Relaxed structures from a DFT study of gaseous SF6; name: sulfur hexafluoride

They can include metastable forms and fragments. An ion may have rearranged or come apart. Learned potentials proposed many of the starting structures.

The neutral form of SF6 (6 F and 1 S atoms, singlet), relaxed in ωB97X-D3(BJ):
7
pbc="F F F"
S 0 0 0
F 0.534 1.47 0.146
F 0.603 -0.358 1.406
F -0.534 -1.47 -0.146
F -0.603 0.358 -1.406
F -1.349 0.422 0.686
F 1.349 -0.422 -0.686

The cation of SF6 (6 F and 1 S atoms, charge +1, doublet), relaxed in ωB97X-D3(BJ):
7
pbc="F F F"
S 0.386 -0.135 -0.231
F 0.282 1.287 0.237
F 1.09 -0.51 1.081
F -0.678 -1.154 0.055
F -0.333 0.246 -1.533
F -2.343 0.82 1.403
F 1.596 -0.554 -1.012

The anion of SF6 (6 F and 1 S atoms, charge -1, doublet), relaxed in ωB97X-D3(BJ):
7
pbc="F F F"
S 0.003 -0.001 -0.001
F 0.648 1.553 0.174
F 0.757 -0.475 1.443
F -0.529 -1.59 -0.245
F -0.631 0.437 -1.504
F -1.616 0.487 0.902
F 1.368 -0.41 -0.769
